Relaxed crystal structures

GeO2 (P42/mnm), relaxed in SCAN:
{"group": "P4_2/mnm", "cell": {"a": 4.416, "c": 2.875}, "sites": [["Ge", "2a", 0, 0, 0], ["O", "4f", 0.3062, 0.3062, 0]]}

SrGe2Si2O7 (R-3), relaxed in r2SCAN:
{"group": "R-3", "cell": {"a": 5.177, "c": 22.091}, "sites": [["Sr", "3b", 0, 0, 0.5], ["Si", "6c", 0, 0, 0.0735], ["Ge", "6c", 0, 0, 0.2835], ["O", "3a", 0, 0, 0], ["O", "18f", 0.3268, 0.2524, 0.0979]]}

LiGeBO3 (Cc), relaxed in r2SCAN:
{"group": "Cc", "cell": {"a": 8.126, "b": 7.499, "c": 4.762, "beta": 88.96}, "sites": [["Li", "4a", 0.165, 0.1101, 0.487], ["Ge", "4a", 0.0369, 0.3416, 0.0037], ["B", "4a", 0.3465, 0.2247, 0.0037], ["O", "4a", 0.1989, 0.1576, 0.8932], ["O", "4a", 0.855, 0.2666, 0.7913], ["O", "4a", 0.9717, 0.2154, 0.3337]]}

GeBO2 (C2), relaxed in r2SCAN:
{"group": "C2", "cell": {"a": 7.006, "b": 4.303, "c": 7.838, "beta": 95.69}, "sites": [["Ge", "4c", 0.1747, 0.915, 0.0409], ["B", "4c", 0.2342, 0.9005, 0.4191], ["O", "4c", 0.202, 1.03, 0.2621], ["O", "4c", 0.2589, 0.0838, 0.5633]]}

GeBO3 (Cm), relaxed in r2SCAN:
{"group": "Cm", "cell": {"a": 9.37, "b": 8.687, "c": 4.733, "beta": 121.11}, "sites": [["Ge", "4b", 0, 0.14, 0], ["B", "4b", 0.3317, 0.268, 0.315], ["O", "4b", 0.1898, 0.2208, 0.3023], ["O", "4b", 0.8416, 0.2294, 0.0361], ["O", "4b", 0.9664, 0.1847, 0.6071]]}

GeBO3 (C2), relaxed in r2SCAN:
{"group": "C2", "cell": {"a": 9.103, "b": 8.266, "c": 4.66, "beta": 117.28}, "sites": [["Ge", "4c", 0.1479, 0, 0.0827], ["B", "4c", 0.2292, 0.8276, 0.6382], ["O", "4c", 0.2472, 0.8429, 0.3629], ["O", "4c", 0.1817, 0.9624, 0.7456], ["O", "4c", 0.2494, 0.1847, 0.2053]]}

GeBO3 (C2), relaxed in r2SCAN:
{"group": "C2", "cell": {"a": 11.717, "b": 6.078, "c": 4.711, "beta": 112.4}, "sites": [["Ge", "4c", 0.1101, 0, 0.0509], ["B", "4c", 0.2216, 0.8395, 0.6447], ["O", "4c", 0.1267, 0.927, 0.7078], ["O", "4c", 0.2084, 0.8257, 0.3422], ["O", "4c", 0.1721, 0.2662, 0.1301]]}

Ge2O(BO3)2 (Cm), relaxed in r2SCAN:
{"group": "Cm", "cell": {"a": 9.281, "b": 9.194, "c": 4.752, "beta": 119.94}, "sites": [["Ge", "4b", 0.0938, 0.1771, 0.0885], ["B", "4b", 0.9448, 0.2694, 0.4529], ["O", "2a", 0.0253, 0, -0.0346], ["O", "4b", 0.962, 0.2842, 0.7547], ["O", "4b", 0.0788, 0.2242, 0.4282], ["O", "4b", 0.2989, 0.1986, 0.1785]]}

Ge2O(BO3)2 (C2), relaxed in r2SCAN:
{"group": "C2", "cell": {"a": 8.33, "b": 4.743, "c": 7.507, "beta": 96.4}, "sites": [["Ge", "4c", 0.9645, 0.966, 0.7728], ["B", "4c", 0.7861, 0.4762, 0.7003], ["O", "2a", 0, 0.8948, 0], ["O", "4c", 0.7997, 0.193, 0.7322], ["O", "4c", 0.9176, 0.6379, 0.6773], ["O", "4c", 0.1365, 0.1011, 0.691]]}

Ge2O(BO3)2 (C2), relaxed in r2SCAN:
{"group": "C2", "cell": {"a": 7.997, "b": 4.916, "c": 6.938, "beta": 108.18}, "sites": [["Ge", "4c", 0.1944, 0, 0.3539], ["B", "4c", 0.0765, 0.3583, 0.8609], ["O", "2a", 0, 0.4433, 0], ["O", "4c", 0.0144, 0.1469, 0.7284], ["O", "4c", 0.167, 0.6734, 0.4362], ["O", "4c", 0.2188, 0.5046, 0.8479]]}
